Relaxed point defects in CuAlZn2S4 (I-42m)

Each is one defect in a periodic cell, named by the atoms that it adds and removes. Nearby atoms may have rearranged, and its site needn't be the most stable one. Unless it was free, the lattice is the bulk crystal's, which may come from another functional.

Cu in place of one S atom (Al6Cu7S23Zn12, charge +1), relaxed in r2SCAN:
48
Lattice="2.6712 -8.0135 -5.3151 2.6712 8.0135 -5.3151 8.0135 -2.6712 5.3151" pbc="T T T"
Zn 5.371 -2.704 -7.942
S 4.037 -4.034 -6.573
S 6.668 -1.286 -6.623
S 4.05 1.32 -6.635
Al 5.323 -5.372 -5.256
Cu 2.689 -2.651 -5.318
Cu 8.006 -2.654 -5.325
Al 5.357 0.019 -5.307
Al 10.681 0.017 -5.298
Cu 2.696 2.671 -5.326
Al 5.358 5.336 -5.291
Cu 3.777 -6.912 -4.156
S 11.991 -4.058 -3.983
S 6.653 -4.022 -4.026
S 4.039 -1.297 -4.03
S 9.365 -1.302 -4.032
S 6.667 1.33 -4.018
S 4.039 4.022 -4.019
Zn 8.041 -5.308 -2.67
Zn 10.66 -2.653 -2.658
Zn 5.372 -2.634 -2.662
Zn 2.707 0.041 -2.671
Zn 5.407 -8.008 -2.605
Zn 2.673 -5.274 -2.599
Zn 8.026 0.024 -2.648
Zn 5.353 2.674 -2.633
S 9.342 -9.285 -1.299
S 6.722 -6.66 -1.288
S 4.023 -3.961 -1.288
S 9.346 -3.974 -1.285
S 1.4 -1.347 -1.298
S 6.717 -1.334 -1.288
S 3.989 1.363 -1.263
S 9.358 1.375 -1.29
S 6.71 4.002 -1.278
Cu 10.396 5.052 -0.284
Cu 5.351 -5.334 0.01
Al 8.026 -2.657 -0.005
Cu 5.358 0.005 -0.006
Al 8.005 2.653 -0.005
S 9.367 -6.697 1.285
S 6.706 -3.97 1.289
S 3.987 -1.325 1.292
S 9.351 -1.346 1.278
S 6.701 1.354 1.295
Zn 8.018 -5.332 2.641
Zn 8.061 0.027 2.637
Zn 5.34 -2.669 2.655

Cu in place of one S atom (Al6Cu7S23Zn12, charge +3), loosely relaxed in r2SCAN:
48
Lattice="2.6712 -8.0135 -5.3151 2.6712 8.0135 -5.3151 8.0135 -2.6712 5.3151" pbc="T T T"
Zn 5.255 -2.72 -8.083
Zn 8.277 -0.456 -7.613
Zn 4.905 2.935 -7.631
S 3.955 -4.037 -6.63
S 6.535 -1.408 -6.616
S 3.956 1.208 -6.627
Al 5.694 -4.995 -5.733
Cu 8.067 -2.618 -5.429
Cu 2.675 -2.653 -5.324
Al 5.309 -0.019 -5.306
Al 10.722 -0.049 -5.235
Cu 7.99 2.626 -5.213
Al 5.279 5.381 -5.233
S 11.932 -4.06 -4.049
S 6.673 -4.016 -4.012
S 3.955 -1.295 -4.042
S 9.334 -1.331 -4.036
S 6.648 1.255 -4.043
S 3.992 3.985 -4.046
Zn 8.2 -5.429 -2.668
Zn 10.601 -2.732 -2.707
Zn 2.6 0.03 -2.696
Zn 5.369 2.643 -2.732
Zn 8.026 5.308 -2.67
Zn 5.256 -2.475 -2.643
Zn 8.009 -0.013 -2.644
Cu 5.695 -4.973 -2.272
S 9.315 -9.314 -1.301
S 6.707 -6.766 -1.278
S 3.918 -3.971 -1.266
S 9.319 -4.015 -1.281
S 6.685 -1.35 -1.287
S 1.372 -1.347 -1.292
S 4.011 1.309 -1.33
S 9.339 1.345 -1.327
S 6.673 3.96 -1.332
Cu 10.344 5.01 -0.342
Cu 10.679 -0.021 -0.06
Al 7.992 2.627 -0.05
Al 7.991 -2.688 -0.014
Cu 5.353 -0.004 -0.012
S 9.318 -1.36 1.238
S 6.712 1.293 1.246
S 9.34 -6.669 1.269
S 6.68 -4 1.272
S 4.004 -1.343 1.271
Zn 8.008 -0.071 2.603
Zn 7.986 -5.315 2.652

Cu in place of one S atom (Al6Cu7S23Zn12, charge -1), loosely relaxed in r2SCAN:
48
Lattice="2.6712 -8.0135 -5.3151 2.6712 8.0135 -5.3151 8.0135 -2.6712 5.3151" pbc="T T T"
Zn 5.378 -2.536 -7.998
Zn 5.712 2.341 -7.563
Zn 7.709 0.385 -7.533
S 4.028 -3.896 -6.717
S 6.669 -1.379 -6.429
S 3.969 1.283 -6.417
Al 5.119 -5.545 -5.566
Cu 7.98 -2.791 -5.162
Al 5.308 -0.071 -5.206
Al 10.776 -0.018 -5.2
Cu 2.649 2.746 -5.222
Cu 8.056 2.689 -5.223
Cu 3.907 -6.827 -4.051
S 6.501 -4.215 -4.067
S 12.072 -3.901 -4.066
S 3.997 -1.403 -3.977
S 9.393 -1.35 -3.969
S 6.677 1.289 -3.993
S 4.058 4.104 -4.004
Zn 7.971 -5.357 -2.687
Zn 5.37 -2.762 -2.666
Zn 2.718 0.015 -2.674
Zn 5.412 2.747 -2.679
Zn 10.737 -2.697 -2.595
Zn 8.028 -0.022 -2.612
S 9.285 -9.235 -1.393
S 1.384 -1.391 -1.353
S 4.092 1.374 -1.411
S 9.317 -4.019 -1.274
S 6.687 -1.379 -1.272
S 9.34 1.375 -1.275
S 6.728 4.064 -1.285
S 6.813 -6.653 -1.119
S 4.043 -3.906 -1.131
Cu 0.614 0.657 -0.827
Cu 10.628 -5.433 0.043
Al 8.009 -2.69 0.015
Cu 5.299 -0.01 0.007
Al 8.074 2.771 0.001
Al 2.698 -2.548 0.074
S 6.701 1.428 1.212
S 9.299 -1.345 1.302
S 9.494 -6.882 1.445
S 6.731 -3.96 1.378
S 3.841 -1.149 1.395
Zn 8.089 -5.439 2.62
Zn 5.265 -2.558 2.592
Zn 8.006 0.132 2.606

Cu in place of one S atom (Al6Cu7S23Zn12, charge -3), loosely relaxed in r2SCAN:
48
Lattice="2.6712 -8.0135 -5.3151 2.6712 8.0135 -5.3151 8.0135 -2.6712 5.3151" pbc="T T T"
Zn 5.642 1.484 -8.671
Zn 5.326 -2.614 -8.005
Zn 7.6 0.229 -7.99
S 3.986 -3.964 -6.714
S 4.073 1.306 -6.592
S 6.655 -1.422 -6.484
Cu 2.951 -7.669 -5.399
Al 4.652 -5.746 -5.261
Cu 2.672 -2.746 -5.267
Al 5.331 -0.032 -5.315
Cu 2.691 2.664 -5.334
Cu 8.131 -2.673 -5.237
S 11.951 -4.031 -4.098
S 4.032 4.058 -4.053
S 4.028 -1.32 -3.987
S 9.464 -1.306 -3.97
S 6.647 1.314 -4.015
S 6.789 -3.944 -3.91
Cu 5.011 -5.315 -2.911
Zn 8.047 0.009 -2.671
Zn 7.993 -5.33 -2.565
Zn 10.746 -2.705 -2.598
Zn 5.426 -2.623 -2.625
Zn 2.695 0.021 -2.641
Zn 5.261 2.652 -2.632
S 9.287 -9.328 -1.407
S 1.318 -1.32 -1.296
S 3.88 1.418 -1.263
S 9.334 1.385 -1.294
S 6.685 3.986 -1.335
S 6.812 -6.758 -1.16
S 9.359 -3.977 -1.207
S 4.036 -3.883 -1.237
S 6.724 -1.272 -1.221
Cu 5.364 -5.351 -0.066
Al 8.016 -2.656 0.026
Al 2.681 -2.611 -0.011
Cu 5.211 0.016 -0.017
Al 7.958 2.668 -0.001
Al 8.178 -8.021 0.085
S 6.71 -3.976 1.315
S 9.328 -1.335 1.29
S 3.819 -1.226 1.349
S 6.614 1.364 1.254
S 9.502 -6.83 1.416
Zn 8.11 -5.404 2.606
Zn 5.248 -2.598 2.581
Zn 7.975 0.067 2.616

Cu in place of one S atom (Al6Cu7S23Zn12, charge -2, atomic moments summing to 0.6 μB), loosely relaxed in r2SCAN:
48
Lattice="2.6712 -8.0135 -5.3151 2.6712 8.0135 -5.3151 8.0135 -2.6712 5.3151" pbc="T T T"
Zn 5.671 1.558 -8.642
Zn 5.313 -2.656 -7.974
Zn 7.751 0.276 -7.902
S 3.984 -4.021 -6.659
S 4.117 1.305 -6.675
S 6.664 -1.373 -6.541
Cu 2.894 -7.696 -5.368
Cu 2.73 2.653 -5.372
Al 4.65 -5.831 -5.285
Cu 2.653 -2.754 -5.268
Cu 8.063 -2.666 -5.253
Al 5.328 -0.022 -5.326
S 12.009 -3.997 -4.089
S 4.017 -1.313 -4.015
S 9.428 -1.315 -3.986
S 6.631 1.315 -4.012
S 4.025 4.045 -4.038
S 6.679 -3.983 -3.94
Cu 5.059 -5.315 -2.901
Zn 2.688 0.011 -2.652
Zn 8.041 0.02 -2.667
Zn 7.999 -5.311 -2.607
Zn 10.716 -2.703 -2.612
Zn 5.388 -2.589 -2.61
Zn 5.254 2.644 -2.615
S 9.267 -9.331 -1.407
S 1.315 -1.327 -1.305
S 9.349 1.38 -1.3
S 6.67 3.983 -1.312
S 9.352 -3.985 -1.229
S 4.023 -3.878 -1.233
S 6.721 -1.271 -1.229
S 3.861 1.385 -1.226
S 6.819 -6.719 -1.147
Cu 5.348 -5.329 -0.045
Al 8.016 -2.655 0.016
Al 2.67 -2.61 0.003
Cu 5.251 0.024 0.018
Al 8.007 2.691 -0.017
Al 8.157 -8.027 0.08
S 6.716 -3.966 1.321
S 9.347 -1.33 1.267
S 6.66 1.398 1.257
S 9.498 -6.853 1.413
S 3.826 -1.224 1.358
Zn 8.109 -5.41 2.599
Zn 5.234 -2.619 2.591
Zn 7.978 0.049 2.614

Cu in place of one S atom (Al6Cu7S23Zn12, charge -4, atomic moments summing to 0.6 μB), loosely relaxed in r2SCAN:
48
Lattice="2.6712 -8.0135 -5.3151 2.6712 8.0135 -5.3151 8.0135 -2.6712 5.3151" pbc="T T T"
Zn 5.309 -2.622 -7.971
S 4.027 -3.992 -6.661
S 6.668 -1.357 -6.558
S 4.04 1.313 -6.537
Cu 2.704 -2.728 -5.277
Cu 8.078 -2.625 -5.255
Al 5.353 -0.042 -5.331
Cu 2.681 2.68 -5.293
Cu 3.007 -7.741 -5.209
Al 4.658 -5.921 -5.212
S 11.942 -4.028 -4.089
S 4.055 -1.319 -3.979
S 9.474 -1.303 -3.974
S 6.688 1.301 -4.046
S 4.039 4.065 -4.032
S 6.795 -3.949 -3.907
Zn 2.807 -6.161 -3.362
Zn 4.599 -7.798 -3.211
Cu 5.058 -5.377 -2.91
Zn 8.05 -0.006 -2.678
Zn 5.314 2.641 -2.669
Zn 7.988 -5.342 -2.558
Zn 5.422 -2.654 -2.619
Zn 10.759 -2.687 -2.59
Zn 2.711 0.011 -2.607
S 9.307 -9.359 -1.34
S 1.34 -1.366 -1.297
S 3.977 1.399 -1.305
S 9.309 1.377 -1.273
S 6.685 3.995 -1.318
S 6.804 -6.763 -1.196
S 9.371 -3.975 -1.207
S 4.042 -3.9 -1.228
S 6.751 -1.295 -1.227
Cu 5.403 -5.352 -0.083
Al 8.039 -2.657 0.038
Al 2.711 -2.629 0.005
Cu 5.249 -0.006 -0.017
Al 7.943 2.67 0.02
Al 8.157 -7.987 0.064
S 6.715 -3.966 1.315
S 3.886 -1.275 1.334
S 9.319 -1.336 1.33
S 6.636 1.347 1.283
S 9.427 -6.736 1.4
Zn 8.06 -5.38 2.642
Zn 5.268 -2.592 2.605
Zn 7.978 0.061 2.697

Cu in place of one Al atom (Al5Cu7S24Zn12, charge -2), relaxed in r2SCAN:
48
Lattice="2.6712 -8.0135 -5.3151 2.6712 8.0135 -5.3151 8.0135 -2.6712 5.3151" pbc="T T T"
Zn 5.413 -2.639 -7.952
Zn 7.969 -0.061 -7.948
Zn 5.284 2.634 -7.941
S 4.029 -4.014 -6.608
S 6.669 -1.328 -6.624
S 4.011 1.332 -6.615
Cu 7.98 -2.661 -5.353
Al 5.337 -5.34 -5.323
Cu 2.67 -2.654 -5.286
Cu 13.343 -2.665 -5.294
Cu 5.339 -0.001 -5.313
Al 10.647 -0.001 -5.313
Cu 2.686 2.652 -5.34
Cu 8.015 2.662 -5.258
Al 5.343 5.303 -5.315
S 4.034 -6.647 -4.027
S 6.643 -4.027 -4.031
S 11.99 -4.035 -4.013
S 4.002 -1.333 -4.018
S 9.346 -1.322 -4.041
S 6.677 1.324 -4.015
S 4.032 4.003 -4.028
Zn 7.989 -5.329 -2.656
Zn 5.268 -2.641 -2.688
Zn 2.714 -0.065 -2.676
Zn 7.987 0.056 -2.696
Zn 5.407 2.634 -2.694
Zn 7.996 5.331 -2.661
Zn 10.721 -2.595 -2.635
Zn 10.693 2.66 -2.643
S 9.315 -9.324 -1.292
S 6.686 -6.697 -1.303
S 3.99 -4.01 -1.286
S 9.332 -3.979 -1.31
S 1.348 -1.363 -1.259
S 6.711 -1.363 -1.305
S 3.985 1.369 -1.297
S 9.333 1.363 -1.271
S 6.705 3.991 -1.272
Al 8.031 -2.661 -0.013
Cu 5.354 0.002 -0.017
Al 8.023 2.68 0.002
S 9.303 -6.702 1.268
S 6.727 -3.969 1.296
S 3.994 -1.368 1.264
S 9.332 -1.363 1.303
S 6.701 1.359 1.295
Zn 8.031 0 2.67

Cu in place of one Al atom (Al5Cu7S24Zn12, charge -1, atomic moments summing to 0.9 μB), relaxed in r2SCAN:
48
Lattice="2.6712 -8.0135 -5.3151 2.6712 8.0135 -5.3151 8.0135 -2.6712 5.3151" pbc="T T T"
Cu 5.338 0.008 -10.618
Zn 5.377 -2.649 -7.965
Zn 7.989 -0.021 -7.971
Zn 5.307 2.658 -7.965
S 4.023 -4.01 -6.61
S 6.654 -1.302 -6.647
S 4.036 1.308 -6.641
Cu 7.966 -2.634 -5.364
Cu 2.711 2.623 -5.357
Al 5.338 -5.336 -5.33
Cu 2.665 -2.658 -5.283
Cu 5.345 -0.001 -5.309
Al 10.657 -0.002 -5.318
Cu 8.01 2.665 -5.267
Al 5.345 5.312 -5.314
S 4.031 -6.641 -4.034
S 6.641 -4.019 -4.032
S 11.994 -4.034 -4.03
S 3.998 -1.339 -4.012
S 9.35 -1.321 -4.029
S 6.684 1.334 -4.004
S 4.03 4.003 -4.022
Zn 7.989 -5.331 -2.656
Zn 5.281 -2.644 -2.673
Zn 2.709 -0.054 -2.663
Zn 7.981 0.037 -2.674
Zn 5.39 2.633 -2.673
Zn 8.006 5.341 -2.662
Zn 10.708 -2.645 -2.648
Zn 10.696 2.669 -2.638
S 9.321 -9.326 -1.29
S 6.687 -6.691 -1.296
S 3.992 -4.007 -1.284
S 9.33 -3.989 -1.303
S 1.354 -1.359 -1.261
S 6.705 -1.364 -1.293
S 9.343 1.347 -1.268
S 3.988 1.362 -1.29
S 6.695 4.003 -1.272
Al 8.025 -2.67 -0.007
Cu 5.352 -0.001 -0.008
Al 8.014 2.671 0.008
S 9.3 -6.702 1.279
S 6.721 -3.977 1.304
S 3.989 -1.364 1.274
S 9.334 -1.367 1.3
S 6.697 1.358 1.299
Zn 8.026 -0.001 2.67

Zn in place of one S atom (Al6Cu6S23Zn13, charge +2), relaxed in r2SCAN:
48
Lattice="2.6712 -8.0135 -5.3151 2.6712 8.0135 -5.3151 8.0135 -2.6712 5.3151" pbc="T T T"
Zn 5.339 -2.703 -8.004
Zn 8.223 -0.207 -7.733
Zn 5.131 2.88 -7.742
S 4.009 -4.015 -6.601
S 6.619 -1.331 -6.612
S 4.017 1.284 -6.609
Al 5.488 -5.209 -5.447
Cu 8.014 -2.652 -5.326
Cu 2.686 -2.635 -5.319
Al 5.353 0.014 -5.281
Al 10.684 0.013 -5.28
Cu 2.687 2.675 -5.328
Al 5.355 5.346 -5.281
Zn 3.799 -6.898 -4.116
S 6.672 -4.013 -4.007
S 11.975 -4.043 -4.001
S 4.028 -1.303 -4.027
S 9.362 -1.305 -4.027
S 6.684 1.319 -4.029
S 4.038 4.02 -4.027
Zn 8.062 -5.342 -2.677
Zn 10.638 -2.668 -2.663
Zn 5.348 -2.626 -2.665
Zn 2.684 0.031 -2.691
Zn 5.391 2.683 -2.675
Zn 8.023 0.014 -2.638
S 9.345 -9.276 -1.295
S 6.726 -6.659 -1.273
S 4.019 -3.962 -1.275
S 9.336 -3.987 -1.292
S 1.397 -1.341 -1.294
S 6.704 -1.342 -1.294
S 4.022 1.347 -1.301
S 9.357 1.371 -1.296
S 6.706 4.008 -1.288
Cu 10.405 5.068 -0.277
Cu 5.35 -5.335 0.012
Al 8.022 -2.658 -0.018
Cu 5.378 0.007 -0.004
Al 8.003 2.652 -0.022
S 9.358 -6.669 1.278
S 6.703 -3.97 1.273
S 4.012 -1.328 1.286
S 9.35 -1.35 1.265
S 6.711 1.35 1.284
Zn 7.991 -5.313 2.643
Zn 8.052 0.003 2.61
Zn 5.369 -2.686 2.656

Zn in place of one S atom (Al6Cu6S23Zn13, charge -2), relaxed in r2SCAN:
48
Lattice="2.6712 -8.0135 -5.3151 2.6712 8.0135 -5.3151 8.0135 -2.6712 5.3151" pbc="T T T"
Zn 5.241 1.649 -8.428
Zn 5.38 -2.606 -7.983
Zn 7.415 1.014 -7.247
S 4.116 -4.019 -6.636
S 6.65 -1.315 -6.533
S 3.917 1.223 -6.502
Al 5.546 -5.398 -5.418
Cu 2.711 -2.783 -5.263
Cu 8.075 -2.638 -5.322
Al 5.271 -0.095 -5.271
Cu 13.088 -2.512 -5.155
Zn 4.466 -7.11 -4.294
S 6.713 1.259 -4.112
S 4.033 4.104 -4.095
S 11.878 -4.12 -4.032
S 6.749 -3.984 -4.039
S 9.443 -1.338 -4.001
S 3.992 -1.366 -3.939
Zn 5.457 2.761 -2.861
Zn 7.99 -5.367 -2.664
Zn 8.041 -0.028 -2.689
Zn 5.337 -2.76 -2.617
Zn 10.636 -2.761 -2.591
Zn 2.67 0.04 -2.609
S 4.2 1.415 -1.527
S 9.288 -9.304 -1.401
S 6.718 4.042 -1.375
S 3.944 -3.944 -1.271
S 6.736 -1.376 -1.308
S 1.261 -1.255 -1.269
S 9.316 1.376 -1.334
S 9.325 -4.067 -1.214
S 6.895 -6.645 -1.096
Al 2.693 -2.564 -0.058
Cu 5.3 -0.025 -0.072
Al 7.938 2.646 -0.062
Cu 5.363 -5.236 -0.018
Al 8.017 -2.686 0.014
Cu 10.653 0.059 0.003
Al 8.181 -8.036 0.105
S 6.693 -3.928 1.343
S 9.33 -1.345 1.281
S 3.782 -1.133 1.258
S 6.659 1.322 1.252
S 9.502 -6.835 1.449
Zn 5.2 -2.475 2.514
Zn 8.105 -5.358 2.629
Zn 8.052 0.047 2.658

Zn in place of one S atom (Al6Cu6S23Zn13, charge -4), loosely relaxed in r2SCAN:
48
Lattice="2.6712 -8.0135 -5.3151 2.6712 8.0135 -5.3151 8.0135 -2.6712 5.3151" pbc="T T T"
Zn 4.862 1.97 -8.572
Zn 7.451 -0.301 -8.405
Zn 5.33 -2.57 -8.005
S 4.044 -3.951 -6.689
S 6.634 -1.453 -6.419
S 3.897 1.257 -6.404
Al 5.102 -5.556 -5.302
Cu 2.708 -2.674 -5.321
Al 5.338 -0.041 -5.289
Cu 8.127 -2.724 -5.199
Cu 2.636 2.777 -5.239
Cu 3.537 -7.247 -4.796
S 6.702 -4.077 -4.059
S 11.924 -4.028 -4.055
S 6.708 1.313 -4.075
S 4.043 -1.335 -3.965
S 9.469 -1.31 -3.982
S 4.062 4.133 -4.04
Zn 4.529 -5.96 -2.88
Zn 5.35 -2.796 -2.657
Zn 8.064 0.009 -2.697
Zn 5.389 2.72 -2.744
Zn 7.895 -5.432 -2.612
Zn 10.704 -2.721 -2.593
Zn 2.687 0.011 -2.621
S 4.065 1.43 -1.404
S 9.442 -9.379 -1.281
S 9.284 -4.016 -1.29
S 6.741 -1.354 -1.339
S 9.32 1.409 -1.294
S 6.742 4.013 -1.34
S 6.817 -6.871 -1.218
S 3.934 -3.868 -1.221
S 1.301 -1.205 -1.233
Cu 5.359 -5.404 -0.21
Cu 5.317 0.014 -0.093
Al 8.01 -2.67 -0.003
Al 2.706 -2.492 0.004
Al 7.962 2.676 0.025
Al 8.236 -8.013 0.081
S 6.674 -3.99 1.232
S 4.101 -1.329 1.315
S 9.295 -1.343 1.299
S 6.658 1.336 1.268
S 9.324 -6.526 1.368
Zn 5.436 -2.599 2.642
Zn 8.045 -5.208 2.687
Zn 7.986 0.037 2.7

Zn in place of one S atom (Al6Cu6S23Zn13, charge -1, atomic moments summing to 0.5 μB), relaxed in r2SCAN:
48
Lattice="2.6712 -8.0135 -5.3151 2.6712 8.0135 -5.3151 8.0135 -2.6712 5.3151" pbc="T T T"
Zn 5.396 -2.579 -8.019
Zn 5.653 2.299 -7.69
Zn 7.535 0.598 -7.519
S 4.085 -3.933 -6.698
S 6.66 -1.337 -6.512
S 3.948 1.268 -6.461
Al 5.396 -5.365 -5.458
Cu 2.672 -2.756 -5.284
Cu 8.073 -2.681 -5.286
Al 5.292 -0.078 -5.244
Zn 3.902 -6.83 -4.376
S 6.692 -4.038 -4.06
S 6.701 1.268 -4.064
S 4.044 4.082 -4.062
S 11.937 -4.043 -4.049
S 4 -1.384 -3.964
S 9.428 -1.33 -4
Zn 5.424 2.719 -2.771
Zn 8.018 -5.352 -2.695
Zn 5.377 -2.736 -2.656
Zn 2.692 0.042 -2.659
Zn 8.029 -0.032 -2.657
Zn 10.696 -2.697 -2.603
S 9.293 -9.306 -1.399
S 1.341 -1.366 -1.382
S 4.12 1.394 -1.44
S 6.718 4.035 -1.353
S 9.334 -4.029 -1.259
S 6.705 -1.371 -1.282
S 9.334 1.368 -1.329
S 6.829 -6.665 -1.19
S 4.015 -3.92 -1.202
Cu 10.435 5.147 -0.258
Al 7.985 2.676 -0.057
Cu 5.389 -5.326 0.014
Al 8.015 -2.689 0.009
Al 2.678 -2.559 0.009
Cu 5.284 -0.024 -0.009
Cu 10.637 0.06 0.039
Al 8.119 -8.041 0.054
S 6.692 1.346 1.238
S 6.711 -3.966 1.334
S 9.31 -1.347 1.294
S 3.794 -1.148 1.332
S 9.527 -6.903 1.393
Zn 5.227 -2.532 2.527
Zn 8.106 -5.441 2.563
Zn 8.045 0.063 2.655

Zn in place of one S atom (Al6Cu6S23Zn13, charge -3, atomic moments summing to 0.5 μB), loosely relaxed in r2SCAN:
48
Lattice="2.6712 -8.0135 -5.3151 2.6712 8.0135 -5.3151 8.0135 -2.6712 5.3151" pbc="T T T"
Zn 5.345 1.751 -8.492
Zn 5.4 -2.559 -7.998
Zn 7.452 0.892 -7.355
S 4.097 -3.963 -6.666
S 6.644 -1.335 -6.472
S 3.936 1.266 -6.494
Al 5.366 -5.4 -5.314
Cu 2.709 -2.734 -5.276
Cu 8.079 -2.669 -5.278
Al 5.273 -0.056 -5.267
Cu 13.018 -2.481 -5.134
Zn 4.463 -7.3 -4.338
S 6.696 1.291 -4.078
S 4.038 4.123 -4.087
S 11.861 -4.107 -4.028
S 6.722 -4.002 -4.019
S 9.452 -1.329 -3.999
S 3.994 -1.333 -3.933
Zn 5.404 2.759 -2.808
Zn 8.047 -0.009 -2.699
Zn 7.964 -5.373 -2.64
Zn 5.321 -2.763 -2.619
Zn 10.676 -2.714 -2.581
Zn 2.668 0.054 -2.589
S 4.129 1.459 -1.462
S 9.292 -9.314 -1.429
S 6.72 4.035 -1.357
S 3.938 -3.962 -1.283
S 6.738 -1.36 -1.325
S 1.27 -1.265 -1.273
S 9.314 1.391 -1.328
S 9.323 -4.029 -1.24
S 6.895 -6.695 -1.102
Cu 5.357 -5.3 -0.061
Al 2.722 -2.564 -0.058
Cu 5.294 -0.011 -0.091
Al 8.019 -2.667 0.001
Cu 10.658 0.07 0.014
Al 7.93 2.646 -0.044
Al 8.222 -8.051 0.111
S 6.724 -3.973 1.29
S 3.922 -1.255 1.258
S 9.317 -1.335 1.287
S 6.645 1.327 1.258
S 9.475 -6.757 1.418
Zn 5.276 -2.582 2.498
Zn 8.119 -5.342 2.618
Zn 8.046 0.066 2.666

Zn in place of one Cu atom (Al6Cu5S24Zn13, charge +1), loosely relaxed in r2SCAN:
48
Lattice="2.6712 -8.0135 -5.3151 2.6712 8.0135 -5.3151 8.0135 -2.6712 5.3151" pbc="T T T"
Zn 5.365 -2.69 -7.949
Zn 8.039 -0.023 -7.934
Zn 5.306 2.695 -7.949
S 4.022 -4.022 -6.603
S 6.659 -1.317 -6.603
S 4.023 1.316 -6.605
Al 5.363 -5.322 -5.335
Cu 2.673 -2.661 -5.317
Cu 8.011 -2.674 -5.314
Zn 13.348 -2.667 -5.309
Al 5.339 -0.001 -5.313
Al 10.658 0.013 -5.296
Cu 2.672 2.674 -5.317
Cu 8.012 2.671 -5.312
Al 5.356 5.318 -5.296
S 4.039 -6.645 -4.007
S 6.648 -4.02 -4.024
S 11.978 -4.041 -4.014
S 4.025 -1.319 -4.029
S 9.355 -1.315 -4.026
S 6.653 1.319 -4.032
S 4.021 4.023 -4.023
Zn 8.006 -5.33 -2.662
Zn 2.703 0.028 -2.69
Zn 7.988 -0.001 -2.658
Zn 10.661 2.647 -2.686
Zn 5.34 2.659 -2.66
Zn 7.99 5.31 -2.698
Zn 5.336 -2.663 -2.65
Zn 10.65 -2.641 -2.631
S 9.317 -9.314 -1.317
S 6.703 -6.689 -1.291
S 3.984 -3.99 -1.293
S 9.328 -3.99 -1.294
S 1.365 -1.358 -1.304
S 6.692 -1.355 -1.288
S 3.989 1.353 -1.286
S 9.329 1.352 -1.297
S 6.693 3.991 -1.298
Al 8.012 -2.671 -0.011
Cu 5.348 0.001 0.002
Al 7.986 2.647 -0.03
S 9.331 -6.695 1.275
S 6.702 -3.992 1.281
S 9.333 -1.36 1.278
S 3.982 -1.349 1.284
S 6.693 1.357 1.294
Zn 8.051 0.023 2.62

Zn in place of one Al atom (Al5Cu6S24Zn13, charge -1), loosely relaxed in r2SCAN:
48
Lattice="2.6712 -8.0135 -5.3151 2.6712 8.0135 -5.3151 8.0135 -2.6712 5.3151" pbc="T T T"
Cu 5.337 0.003 -10.621
Zn 5.379 -2.65 -7.964
Zn 7.991 -0.026 -7.975
Zn 5.303 2.661 -7.964
S 4.029 -4.021 -6.615
S 6.695 -1.342 -6.638
S 3.989 1.349 -6.637
Al 5.338 -5.339 -5.321
Cu 8.003 -2.671 -5.326
Zn 5.334 -0.005 -5.314
Al 10.66 -0.005 -5.314
Cu 2.676 2.669 -5.319
Cu 8.029 2.674 -5.292
Al 5.341 5.318 -5.314
S 4.024 -6.645 -4.029
S 6.649 -4.027 -4.028
S 11.995 -4.035 -4.025
S 3.988 -1.359 -3.994
S 9.351 -1.315 -4.029
S 6.692 1.347 -4.006
S 4.034 4.01 -4.019
Zn 7.996 -5.336 -2.655
Zn 5.313 -2.658 -2.66
Zn 10.702 -2.639 -2.657
Zn 2.694 -0.035 -2.663
Zn 7.992 0.034 -2.675
Zn 5.38 2.644 -2.669
Zn 8 5.334 -2.66
Zn 10.686 2.664 -2.644
S 9.318 -9.329 -1.289
S 6.69 -6.703 -1.302
S 3.987 -4.002 -1.289
S 9.331 -3.982 -1.304
S 1.352 -1.361 -1.273
S 6.709 -1.357 -1.293
S 3.985 1.362 -1.29
S 9.329 1.358 -1.278
S 6.701 3.989 -1.279
Cu 10.678 -5.342 0.005
Al 8.027 -2.665 -0.007
Cu 5.351 0.003 -0.006
Al 8.015 2.673 -0.001
S 9.306 -6.697 1.272
S 6.718 -3.974 1.294
S 3.992 -1.365 1.271
S 9.333 -1.36 1.301
S 6.698 1.359 1.295
Zn 8.016 -0.004 2.667

Al in place of one S atom (Al7Cu6S23Zn12, charge +1), relaxed in r2SCAN:
48
Lattice="2.6712 -8.0135 -5.3151 2.6712 8.0135 -5.3151 8.0135 -2.6712 5.3151" pbc="T T T"
Zn 5.364 -2.639 -7.996
Zn 5.232 2.512 -7.791
Zn 8.194 -0.202 -7.659
S 4.085 -3.956 -6.623
S 6.613 -1.318 -6.542
S 3.896 1.302 -6.402
Al 5.506 -5.368 -5.493
Cu 2.696 -2.672 -5.292
Cu 8.043 -2.616 -5.277
Al 5.32 0.015 -5.229
Al 10.716 0.077 -5.203
Al 3.802 -6.69 -4.223
S 6.698 -4.029 -4.058
S 6.735 1.32 -4.056
S 11.94 -4.02 -3.972
S 4.04 -1.344 -3.977
S 9.409 -1.29 -3.981
S 4.067 4.084 -4.015
Zn 8.034 -5.304 -2.673
Zn 5.373 -2.715 -2.661
Zn 2.75 0.078 -2.682
Zn 5.484 2.748 -2.739
Zn 10.662 -2.649 -2.562
Zn 8.027 0.015 -2.627
S 4.194 1.38 -1.431
S 3.976 -3.987 -1.285
S 6.715 -1.367 -1.29
S 9.335 1.405 -1.264
S 6.735 4.072 -1.285
S 9.383 -9.216 -1.231
S 6.74 -6.65 -1.246
S 9.33 -4.01 -1.24
S 1.427 -1.26 -1.248
Cu 10.408 5.092 -0.227
Cu 5.374 -5.271 0.01
Al 8.029 -2.653 0.018
Al 2.716 -2.647 0.021
Cu 5.385 0.012 -0.016
Al 7.978 2.686 0.004
Cu 10.616 0.097 0.115
S 6.715 -3.951 1.327
S 4.003 -1.273 1.312
S 9.307 -1.337 1.339
S 6.694 1.368 1.296
S 9.391 -6.669 1.395
Zn 8.032 -5.287 2.707
Zn 5.402 -2.611 2.682
Zn 8.074 0.101 2.659
